Relaxed structures from a DFT study of COH adsorbed on Al-terminated θ-CuAl2(001)

They can include metastable forms and reference structures, such as a clean host or a free molecule. Learned potentials proposed many of the starting structures, and made any amorphous part.

A slab (Al64CCu24HO), relaxed in rev-vdW-DF2 with the first 48 atoms held:
91
Lattice="12.0884 0 0 0 12.0884 0 0 0 22.5" pbc="T T F"
Al 3.979 0.957 6
Al 10.023 0.957 6
Al 0.957 2.065 6
Al 7.001 2.065 6
Al 5.088 3.979 6
Al 11.132 3.979 6
Al 2.065 5.088 6
Al 8.11 5.088 6
Al 3.979 7.001 6
Al 10.023 7.001 6
Al 0.957 8.11 6
Al 7.001 8.11 6
Al 5.088 10.023 6
Al 11.132 10.023 6
Al 2.065 11.132 6
Al 8.11 11.132 6
Cu 0 0 7.218
Cu 6.044 0 7.218
Cu 3.022 3.022 7.218
Cu 9.066 3.022 7.218
Cu 0 6.044 7.218
Cu 6.044 6.044 7.218
Cu 3.022 9.066 7.218
Cu 9.066 9.066 7.218
Al 2.065 0.957 8.435
Al 8.11 0.957 8.435
Al 5.088 2.065 8.435
Al 11.132 2.065 8.435
Al 0.957 3.979 8.435
Al 7.001 3.979 8.435
Al 3.979 5.088 8.435
Al 10.023 5.088 8.435
Al 2.065 7.001 8.435
Al 8.11 7.001 8.435
Al 5.088 8.11 8.435
Al 11.132 8.11 8.435
Al 0.957 10.023 8.435
Al 7.001 10.023 8.435
Al 3.979 11.132 8.435
Al 10.023 11.132 8.435
Cu 0 0 9.653
Cu 6.044 0 9.653
Cu 3.022 3.022 9.653
Cu 9.066 3.022 9.653
Cu 0 6.044 9.653
Cu 6.044 6.044 9.653
Cu 3.022 9.066 9.653
Cu 9.066 9.066 9.653
Al 3.955 0.933 10.799
Al 0.954 2.083 10.785
Al 6.995 2.086 10.819
Al 5.091 3.983 10.807
Al 11.151 3.975 10.784
Al 8.109 5.08 10.829
Al 3.95 6.978 10.843
Al 9.994 6.975 10.795
Al 0.963 8.11 10.808
Al 6.992 8.116 10.83
Al 5.093 10.017 10.829
Al 11.152 10.016 10.822
Al 2.06 11.133 10.83
Al 8.133 11.155 10.802
Al 10.04 0.972 10.876
Al 2.054 5.084 10.889
Cu 6.032 0.015 12.115
Cu 3.011 3.016 12.083
Cu 12.074 6.04 12.077
Cu 9.075 9.055 12.115
Cu 12.082 0.047 12.161
Cu 9.114 3.012 12.155
Cu 6.029 6.05 12.153
Cu 3.026 9.051 12.152
Al 8.127 0.92 13.107
Al 2.082 0.978 13.132
Al 5.09 2.097 13.098
Al 11.434 2.368 13.074
Al 6.978 3.932 13.115
Al 4.011 5.045 13.145
Al 10.047 5.094 13.134
Al 8.174 6.94 13.098
Al 11.143 8.11 13.098
Al 5.175 8.201 13.089
Al 0.906 9.995 13.11
Al 7.023 10.05 13.123
Al 3.927 11.192 13.1
Al 9.982 11.152 13.108
Al 1.914 7.126 13.236
Al 1.224 4.272 13.502
C 2.493 5.577 14.414
O 2.666 5.631 15.813
H 3.263 6.366 16.043

A slab (Al64CCu24HO), relaxed in rev-vdW-DF2 with the first 48 atoms held:
91
Lattice="12.0884 0 0 0 12.0884 0 0 0 22.5" pbc="T T F"
Al 3.979 0.957 6
Al 10.023 0.957 6
Al 0.957 2.065 6
Al 7.001 2.065 6
Al 5.088 3.979 6
Al 11.132 3.979 6
Al 2.065 5.088 6
Al 8.11 5.088 6
Al 3.979 7.001 6
Al 10.023 7.001 6
Al 0.957 8.11 6
Al 7.001 8.11 6
Al 5.088 10.023 6
Al 11.132 10.023 6
Al 2.065 11.132 6
Al 8.11 11.132 6
Cu 0 0 7.218
Cu 6.044 0 7.218
Cu 3.022 3.022 7.218
Cu 9.066 3.022 7.218
Cu 0 6.044 7.218
Cu 6.044 6.044 7.218
Cu 3.022 9.066 7.218
Cu 9.066 9.066 7.218
Al 2.065 0.957 8.435
Al 8.11 0.957 8.435
Al 5.088 2.065 8.435
Al 11.132 2.065 8.435
Al 0.957 3.979 8.435
Al 7.001 3.979 8.435
Al 3.979 5.088 8.435
Al 10.023 5.088 8.435
Al 2.065 7.001 8.435
Al 8.11 7.001 8.435
Al 5.088 8.11 8.435
Al 11.132 8.11 8.435
Al 0.957 10.023 8.435
Al 7.001 10.023 8.435
Al 3.979 11.132 8.435
Al 10.023 11.132 8.435
Cu 0 0 9.653
Cu 6.044 0 9.653
Cu 3.022 3.022 9.653
Cu 9.066 3.022 9.653
Cu 0 6.044 9.653
Cu 6.044 6.044 9.653
Cu 3.022 9.066 9.653
Cu 9.066 9.066 9.653
Al 3.957 0.934 10.804
Al 10.029 0.957 10.83
Al 0.936 2.074 10.822
Al 6.996 2.072 10.829
Al 5.096 3.972 10.828
Al 11.125 3.979 10.811
Al 2.091 5.111 10.797
Al 8.134 5.111 10.843
Al 3.978 7.006 10.828
Al 0.937 8.112 10.789
Al 7.001 8.102 10.81
Al 5.095 10.001 10.822
Al 11.135 10.004 10.788
Al 8.135 11.155 10.8
Al 10.028 7.006 10.892
Al 2.049 11.115 10.875
Cu 3.013 3.034 12.116
Cu 0.012 6.049 12.08
Cu 6.06 6.039 12.15
Cu 9.075 9.075 12.079
Cu 6.058 12.075 12.117
Cu 9.063 3.038 12.153
Cu 2.979 9.074 12.155
Cu 0.008 12.042 12.157
Al 2.104 0.939 13.108
Al 8.169 0.893 13.1
Al 5.075 2.05 13.117
Al 11.182 2.092 13.113
Al 6.922 3.9 13.095
Al 0.937 3.977 13.099
Al 3.92 5.145 13.098
Al 2.044 6.99 13.133
Al 5.112 8.153 13.113
Al 0.667 9.731 13.074
Al 7 9.994 13.099
Al 10.014 11.105 13.135
Al 3.959 11.172 13.106
Al 10.12 5.011 13.198
Al 8.043 7.09 13.192
Al 10.861 7.837 13.494
C 9.574 6.518 14.419
O 9.405 6.228 15.791
H 9.201 7.052 16.268

A slab (Al64CCu24HO), relaxed in rev-vdW-DF2 with the first 48 atoms held:
91
Lattice="12.0884 0 0 0 12.0884 0 0 0 22.5" pbc="T T F"
Al 3.979 0.957 6
Al 10.023 0.957 6
Al 0.957 2.065 6
Al 7.001 2.065 6
Al 5.088 3.979 6
Al 11.132 3.979 6
Al 2.065 5.088 6
Al 8.11 5.088 6
Al 3.979 7.001 6
Al 10.023 7.001 6
Al 0.957 8.11 6
Al 7.001 8.11 6
Al 5.088 10.023 6
Al 11.132 10.023 6
Al 2.065 11.132 6
Al 8.11 11.132 6
Cu 0 0 7.218
Cu 6.044 0 7.218
Cu 3.022 3.022 7.218
Cu 9.066 3.022 7.218
Cu 0 6.044 7.218
Cu 6.044 6.044 7.218
Cu 3.022 9.066 7.218
Cu 9.066 9.066 7.218
Al 2.065 0.957 8.435
Al 8.11 0.957 8.435
Al 5.088 2.065 8.435
Al 11.132 2.065 8.435
Al 0.957 3.979 8.435
Al 7.001 3.979 8.435
Al 3.979 5.088 8.435
Al 10.023 5.088 8.435
Al 2.065 7.001 8.435
Al 8.11 7.001 8.435
Al 5.088 8.11 8.435
Al 11.132 8.11 8.435
Al 0.957 10.023 8.435
Al 7.001 10.023 8.435
Al 3.979 11.132 8.435
Al 10.023 11.132 8.435
Cu 0 0 9.653
Cu 6.044 0 9.653
Cu 3.022 3.022 9.653
Cu 9.066 3.022 9.653
Cu 0 6.044 9.653
Cu 6.044 6.044 9.653
Cu 3.022 9.066 9.653
Cu 9.066 9.066 9.653
Al 3.964 0.938 10.809
Al 0.961 2.088 10.795
Al 7 2.087 10.815
Al 5.09 3.985 10.811
Al 11.16 3.978 10.786
Al 2.043 5.083 10.846
Al 8.113 5.09 10.817
Al 3.934 6.969 10.818
Al 10.007 6.977 10.802
Al 0.979 8.099 10.825
Al 6.986 8.116 10.823
Al 5.093 10.014 10.825
Al 11.158 10.011 10.817
Al 2.068 11.135 10.821
Al 8.134 11.151 10.807
Al 10.039 0.967 10.866
Cu 6.046 0.011 12.118
Cu 3.037 3.013 12.098
Cu 9.124 3.015 12.143
Cu 0.01 6.058 12.088
Cu 9.071 9.053 12.115
Cu 12.084 0.048 12.152
Cu 5.998 6.044 12.154
Cu 3.022 9.047 12.154
Al 8.145 0.922 13.101
Al 2.09 0.959 13.117
Al 5.136 2.117 13.088
Al 11.414 2.339 13.068
Al 7.024 3.954 13.121
Al 10.036 5.11 13.109
Al 8.149 6.945 13.092
Al 11.144 8.128 13.095
Al 5.154 8.188 13.089
Al 0.908 10.022 13.109
Al 7.007 10.027 13.114
Al 9.991 11.144 13.11
Al 3.945 11.182 13.098
Al 3.994 5.061 13.173
Al 1.181 4.261 13.437
Al 1.87 7.227 13.363
C 2.384 5.597 14.287
O 3.62 5.336 15.15
H 3.449 4.555 15.712
